Relaxed structures: Im-3m Li(110) on P-62m Pd2Ge(10-10)

8 cells of Li(110) on 3 of Pd2Ge(10-10), with [001] along [0001]; the film is strained by +1.8% and +0.3% in the plane and −0.4% along its normal. The learned potential PET-MAD placed the film on the substrate, for up to three pairs of terminations. DFT then relaxed up to 6 Å on each side of the interface, with the rest of the substrate held and the rest of the film rigid, and the same atoms of each slab alone.

The interface (Ge18Li40Pd36), relaxed in r2SCAN+rVV10:
94
Lattice="3.4846 0 0 0 20.0046 0 0 0 34.56" pbc="T T F"
Pd 3.48 1.723 6.608
Pd 3.48 8.391 6.608
Pd 3.48 15.059 6.608
Ge 1.74 6.642 6.8
Ge 1.74 13.31 6.8
Ge 1.74 19.978 6.8
Pd 1.739 4.176 7.059
Pd 1.739 10.845 7.059
Pd 1.739 17.513 7.059
Ge 3.482 3.365 8.597
Pd 3.483 5.938 8.622
Ge 3.482 10.033 8.597
Pd 3.483 12.606 8.622
Ge 3.482 16.701 8.597
Pd 3.483 19.275 8.622
Pd 1.739 1.589 8.77
Pd 1.739 8.257 8.77
Pd 1.739 14.925 8.77
Pd 1.74 4.229 10.188
Pd 1.74 10.897 10.188
Pd 1.74 17.565 10.188
Ge 1.745 6.655 10.602
Ge 1.745 13.324 10.602
Ge 1.745 19.992 10.602
Pd 3.484 2.068 10.973
Pd 3.484 8.736 10.973
Pd 3.484 15.405 10.973
Pd 3.469 5.431 12.093
Pd 0.015 12.092 12.073
Pd 3.482 18.736 12.112
Ge 1.729 3.328 12.487
Ge 1.753 9.973 12.481
Ge 1.746 16.678 12.495
Pd 1.733 0.883 12.912
Pd 1.728 7.56 12.935
Pd 1.764 14.247 12.894
Pd 1.702 4.957 14.3
Pd 1.782 11.586 14.273
Pd 3.457 2.634 14.378
Pd 0.008 9.296 14.442
Ge 0.039 13.364 14.437
Pd 0.017 15.959 14.418
Pd 1.741 18.254 14.35
Ge 3.475 0.011 14.501
Ge 3.451 6.735 14.558
Pd 1.726 0.852 16.043
Pd 1.796 14.146 16.026
Ge 1.667 3.317 16.249
Pd 1.69 7.581 16.176
Ge 1.84 10.06 16.314
Ge 1.745 16.614 16.302
Pd 3.409 5.052 16.516
Pd 0.087 11.82 16.494
Pd 0.002 18.384 16.602
Li 0.137 14.942 17.845
Li 3.348 2.181 17.863
Li 3.215 6.993 18.163
Li 0.222 9.634 18.24
Li 1.887 12.39 18.282
Li 1.352 19.776 18.296
Li 1.564 4.712 18.487
Li 2.242 17.316 18.708
Li 1.104 2.266 20.721
Li 2.409 14.742 20.741
Li 1.049 7.258 20.793
Li 0.604 12.211 20.844
Li 2.447 9.762 20.862
Li 2.797 19.759 20.857
Li 2.905 4.766 20.952
Li 0.738 17.236 21.047
Li 2.622 2.326 23.34
Li 0.879 4.827 23.34
Li 2.622 7.328 23.34
Li 0.879 9.828 23.34
Li 2.622 12.329 23.34
Li 0.879 14.829 23.34
Li 2.622 17.33 23.34
Li 0.879 19.831 23.34
Li 0.879 2.31 25.751
Li 2.621 4.811 25.751
Li 0.879 7.311 25.751
Li 2.621 9.812 25.751
Li 0.879 12.313 25.751
Li 2.621 14.813 25.751
Li 0.879 17.314 25.751
Li 2.621 19.814 25.751
Li 2.619 2.325 28.108
Li 0.876 4.826 28.108
Li 2.619 7.327 28.108
Li 0.876 9.827 28.108
Li 2.619 12.328 28.108
Li 0.876 14.828 28.108
Li 2.619 17.329 28.108
Li 0.876 19.83 28.108

The strained slab of Im-3m Li(110) alone (Li40), relaxed in r2SCAN+rVV10:
40
Lattice="3.4846 0 0 0 20.0046 0 0 0 23.04" pbc="T T F"
Li 2.626 2.339 6.756
Li 0.884 4.84 6.756
Li 2.626 7.34 6.756
Li 0.884 9.841 6.756
Li 2.626 12.342 6.756
Li 0.884 14.842 6.756
Li 2.626 17.343 6.756
Li 0.884 19.843 6.756
Li 0.887 2.327 9.111
Li 2.629 4.828 9.111
Li 0.887 7.329 9.111
Li 2.629 9.829 9.111
Li 0.887 12.33 9.111
Li 2.629 14.83 9.111
Li 0.887 17.331 9.111
Li 2.629 19.831 9.111
Li 2.63 2.339 11.517
Li 0.888 4.839 11.517
Li 2.63 7.34 11.517
Li 0.888 9.841 11.517
Li 2.63 12.341 11.517
Li 0.888 14.842 11.517
Li 2.63 17.342 11.517
Li 0.888 19.843 11.517
Li 0.887 2.323 13.928
Li 2.629 4.823 13.928
Li 0.887 7.324 13.928
Li 2.629 9.824 13.928
Li 0.887 12.325 13.928
Li 2.629 14.826 13.928
Li 0.887 17.326 13.928
Li 2.629 19.827 13.928
Li 2.627 2.338 16.284
Li 0.884 4.838 16.284
Li 2.627 7.339 16.284
Li 0.884 9.84 16.284
Li 2.627 12.34 16.284
Li 0.884 14.841 16.284
Li 2.627 17.341 16.284
Li 0.884 19.842 16.284

The interface (Ge18Li40Pd36), relaxed in r2SCAN+rVV10:
94
Lattice="3.4846 0 0 0 20.0046 0 0 0 34.56" pbc="T T F"
Ge 0 0.129 6.763
Ge 0 6.798 6.763
Ge 0 13.466 6.763
Pd 1.742 5.047 6.856
Pd 1.742 11.715 6.856
Pd 1.742 18.383 6.856
Pd 0 2.725 7.108
Pd 0 9.393 7.108
Pd 0 16.061 7.108
Pd 1.741 0.9 8.333
Pd 1.741 7.569 8.333
Pd 1.741 14.237 8.333
Ge 1.742 3.393 8.719
Ge 1.742 10.061 8.719
Ge 1.742 16.73 8.719
Pd 3.484 5.433 9.113
Pd 3.484 12.101 9.113
Pd 3.484 18.769 9.113
Pd 3.484 1.993 10.323
Pd 3.484 8.662 10.323
Pd 3.484 15.33 10.323
Ge 1.742 0.005 10.648
Ge 1.742 6.673 10.648
Ge 1.742 13.341 10.648
Pd 1.742 4.216 11.027
Pd 1.742 10.884 11.027
Pd 1.742 17.553 11.027
Pd 0.002 5.969 12.537
Pd 3.483 12.638 12.539
Pd 3.483 19.317 12.516
Pd 1.745 1.539 12.602
Ge 0.003 3.315 12.557
Pd 1.745 8.207 12.592
Ge 0.001 9.987 12.557
Pd 1.737 14.876 12.589
Ge 3.48 16.657 12.551
Pd 1.748 4.254 14.044
Pd 1.745 10.923 14.048
Pd 1.735 17.614 14.026
Ge 1.734 0.009 14.594
Ge 1.749 6.656 14.561
Ge 1.736 13.324 14.562
Pd 0.01 2.024 14.837
Pd 0.007 8.696 14.822
Pd 3.472 15.368 14.809
Pd 0.016 5.225 16.216
Pd 0.004 11.91 16.212
Pd 3.463 18.61 16.176
Ge 1.756 3.329 16.306
Ge 1.745 9.992 16.306
Ge 1.696 16.663 16.263
Pd 1.761 7.551 16.822
Pd 1.737 14.226 16.817
Pd 1.762 0.899 16.878
Li 0.018 2.705 18.038
Li 3.401 16.058 17.997
Li 0.002 9.311 18.055
Li 1.697 18.291 18.182
Li 1.786 4.889 18.306
Li 1.77 11.589 18.285
Li 0.038 6.766 18.429
Li 0.04 13.524 18.499
Li 0.047 0.182 18.6
Li 1.791 1.962 20.526
Li 1.87 7.817 20.583
Li 0.849 15.955 20.657
Li 0.171 4.841 20.837
Li 0.251 10.6 20.805
Li 2.042 13.203 20.886
Li 2.445 18.631 20.871
Li 2.067 0.3 23.261
Li 0.324 2.8 23.261
Li 2.067 5.301 23.261
Li 0.324 7.801 23.261
Li 2.067 10.302 23.261
Li 0.324 12.803 23.261
Li 2.067 15.303 23.261
Li 0.324 17.804 23.261
Li 0.324 0.284 25.671
Li 2.066 2.784 25.671
Li 0.324 5.285 25.671
Li 2.066 7.785 25.671
Li 0.324 10.286 25.671
Li 2.066 12.787 25.671
Li 0.324 15.287 25.671
Li 2.066 17.788 25.671
Li 2.064 0.299 28.028
Li 0.321 2.799 28.028
Li 2.064 5.3 28.028
Li 0.321 7.801 28.028
Li 2.064 10.301 28.028
Li 0.321 12.802 28.028
Li 2.064 15.302 28.028
Li 0.321 17.803 28.028

The interface (Ge18Li40Pd36), relaxed in r2SCAN+rVV10:
94
Lattice="3.4846 0 0 0 20.0046 0 0 0 34.56" pbc="T T F"
Pd 1.739 0.9 6.522
Pd 1.739 7.569 6.522
Pd 1.739 14.237 6.522
Ge 1.74 3.347 6.892
Ge 1.74 10.015 6.892
Ge 1.74 16.683 6.892
Pd 3.48 5.309 7.271
Pd 3.48 11.977 7.271
Pd 3.48 18.645 7.271
Pd 3.483 2.091 8.418
Pd 3.483 8.759 8.418
Pd 3.483 15.428 8.418
Ge 1.74 0.01 8.726
Ge 1.74 6.678 8.726
Ge 1.74 13.346 8.726
Pd 1.74 4.237 9.209
Pd 1.74 10.905 9.209
Pd 1.74 17.574 9.209
Pd 1.741 1.548 10.669
Ge 3.484 3.329 10.71
Pd 3.484 5.981 10.719
Pd 1.741 8.216 10.669
Ge 3.484 9.997 10.71
Pd 3.484 12.649 10.719
Pd 1.741 14.884 10.669
Ge 3.484 16.665 10.71
Pd 3.484 19.317 10.719
Pd 1.748 10.903 12.23
Pd 1.735 17.56 12.229
Pd 1.746 4.204 12.262
Ge 1.731 0.008 12.607
Ge 1.752 6.642 12.587
Ge 1.744 13.332 12.617
Pd 0.014 8.681 12.933
Pd 3.478 2.008 12.97
Pd 3.478 15.324 12.963
Pd 3.459 18.747 14.142
Pd 0.022 5.343 14.206
Pd 0.016 12.049 14.19
Ge 1.77 10.043 14.52
Ge 1.703 16.684 14.507
Ge 1.765 3.372 14.61
Pd 1.771 7.541 14.848
Pd 1.722 0.888 14.912
Pd 1.744 14.183 14.935
Pd 0.033 9.317 16.168
Pd 3.442 15.989 16.175
Pd 0.028 2.606 16.335
Pd 1.679 18.256 16.446
Ge 3.427 0.027 16.476
Pd 1.786 4.998 16.517
Ge 0.04 6.763 16.452
Pd 1.788 11.62 16.49
Ge 0.038 13.416 16.594
Li 1.814 8.09 17.991
Li 1.613 15.681 18.041
Li 1.895 3.064 18.254
Li 0.141 10.712 18.314
Li 3.353 17.957 18.332
Li 1.588 0.414 18.374
Li 0.12 5.251 18.547
Li 1.976 13.029 18.718
Li 0.504 2.549 20.832
Li 0.444 7.588 20.774
Li 2.215 10.122 20.862
Li 2.708 15.141 20.857
Li 0.98 17.596 20.924
Li 2.604 0.027 21.005
Li 2.177 5.052 21.038
Li 0.577 12.585 21.126
Li 0.652 0.115 23.429
Li 2.394 2.615 23.429
Li 0.652 5.116 23.429
Li 2.394 7.617 23.429
Li 0.652 10.117 23.429
Li 2.394 12.618 23.429
Li 0.652 15.118 23.429
Li 2.394 17.619 23.429
Li 2.394 0.099 25.84
Li 0.651 2.599 25.84
Li 2.394 5.1 25.84
Li 0.651 7.6 25.84
Li 2.394 10.101 25.84
Li 0.651 12.601 25.84
Li 2.394 15.102 25.84
Li 0.651 17.603 25.84
Li 0.649 0.114 28.197
Li 2.391 2.614 28.197
Li 0.649 5.115 28.197
Li 2.391 7.615 28.197
Li 0.649 10.116 28.197
Li 2.391 12.617 28.197
Li 0.649 15.117 28.197
Li 2.391 17.618 28.197
